Relaxed structures: Zn0.125Cd0.875Se/Zn0.75Cd0.25Se0.5Te0.5 on Zn0.25Cd0.75Se(001)

Each layer is strained to the substrate's lattice, and an alloy is one quasirandom cell.

Bulk Zn0.75Cd0.25Se0.5Te0.5, strained in its (001) plane (4 Cd, 8 Se, 8 Te and 12 Zn atoms), relaxed in r2SCAN+rVV10:
32
Lattice="8.4825 0 0 0 8.4825 0 0 0 11.8974" pbc="T T T"
Zn 4.108 4.266 0.626
Zn 0.124 4.357 0.717
Cd 4.203 8.469 0.724
Zn 0.033 8.352 0.797
Te 6.341 4.365 2.054
Se 6.457 8.327 2.122
Se 2.129 4.276 2.15
Se 2.018 8.454 2.239
Zn 2.049 2.141 3.478
Cd 6.454 2.032 3.56
Zn 2.15 6.351 3.575
Zn 6.332 6.436 3.669
Se 4.216 6.42 4.919
Te 4.127 2.082 5.036
Te 0.03 6.387 5.19
Te 0.133 2.095 5.29
Cd 4.24 4.381 6.578
Zn 0.022 4.268 6.731
Cd 4.121 8.355 6.724
Zn 0.114 8.453 6.856
Te 2.076 4.277 8.321
Te 6.423 4.272 8.308
Te 6.41 8.453 8.341
Se 2.057 8.446 8.376
Zn 2.169 2.041 9.719
Zn 6.289 2.138 9.819
Zn 2.089 6.439 9.804
Zn 6.403 6.346 9.91
Se 4.194 2.2 11.139
Se 4.198 6.29 11.107
Se 0.054 6.384 11.219
Te 0.025 2.09 11.26

A superlattice of the two layers (26 Cd, 36 Se, 12 Te and 22 Zn atoms), relaxed in r2SCAN:
96
Lattice="8.4825 0 0 0 8.4825 0 0 0 36.2598" pbc="T T T"
Cd 4.268 4.333 0.673
Cd 4.241 8.414 0.724
Cd 8.463 4.267 0.833
Zn 0.01 8.476 0.791
Se 6.455 0.101 2.231
Se 2.03 8.447 2.195
Se 2.172 4.282 2.281
Se 6.318 4.148 2.357
Zn 6.365 2.095 3.739
Cd 2.134 2.102 3.755
Cd 2.112 6.389 3.84
Cd 6.375 6.401 3.76
Se 4.364 2.104 5.207
Se 8.373 2.124 5.192
Se 4.263 6.366 5.347
Se 8.464 6.359 5.36
Cd 8.466 0.05 6.84
Cd 4.258 0.036 6.861
Cd 4.263 4.197 6.864
Cd 8.467 4.191 6.856
Se 2.114 0.011 8.405
Se 6.369 0.002 8.43
Se 2.112 4.236 8.437
Se 6.375 4.238 8.464
Cd 2.093 2.105 10.01
Cd 6.387 2.102 10.006
Cd 2.092 6.385 10.021
Cd 6.382 6.38 10.016
Se 4.247 2.12 11.527
Se 8.474 2.001 11.618
Se 4.25 6.36 11.57
Se 8.463 6.49 11.655
Cd 8.448 4.229 13.047
Cd 4.301 0.023 13.121
Zn 8.445 0.029 13.099
Cd 4.293 4.215 13.117
Se 2.011 0.026 14.467
Se 6.488 0.116 14.644
Se 2.105 4.212 14.569
Se 6.399 4.12 14.714
Cd 2.085 6.392 16.017
Cd 2.062 2.085 16.121
Zn 6.422 2.115 16.15
Cd 6.408 6.371 16.12
Se 4.332 2.185 17.513
Se 4.201 6.279 17.574
Se 8.39 2.09 17.673
Se 0.053 6.369 17.687
Zn 4.152 4.219 18.92
Cd 4.218 0.008 19.029
Zn 0.076 4.244 18.964
Zn 0.009 8.452 19.018
Se 2.114 4.225 20.385
Te 6.352 4.336 20.376
Se 6.472 8.342 20.411
Se 1.993 0.003 20.482
Zn 2.048 2.136 21.772
Zn 2.125 6.34 21.792
Cd 6.451 2.014 21.89
Zn 6.34 6.44 21.947
Se 4.194 6.42 23.166
Te 4.114 2.078 23.345
Te 0.037 6.385 23.464
Te 0.14 2.089 23.593
Cd 4.238 4.397 24.859
Zn 0.022 4.273 25.017
Cd 4.123 8.337 25.013
Zn 0.119 8.44 25.145
Te 2.073 4.283 26.611
Te 6.422 4.278 26.597
Te 6.413 8.45 26.636
Se 2.056 8.44 26.671
Zn 2.159 2.044 28.008
Zn 6.293 2.143 28.117
Zn 2.082 6.437 28.107
Zn 6.405 6.346 28.215
Se 4.188 2.208 29.427
Se 4.195 6.289 29.401
Se 0.055 6.391 29.536
Te 0.028 2.093 29.576
Zn 4.098 4.272 30.825
Zn 0.136 4.365 30.937
Cd 4.199 8.475 30.903
Zn 0.037 8.355 31.029
Te 6.331 4.379 32.244
Se 6.433 8.326 32.324
Se 2.141 4.29 32.387
Se 2.045 8.443 32.46
Cd 6.437 2.047 33.738
Zn 2.082 2.132 33.697
Zn 2.173 6.365 33.857
Zn 6.273 6.433 33.874
Se 4.23 6.391 35.246
Te 4.149 2.113 35.276
Te 0.124 2.051 35.437
Te 8.459 6.449 35.37
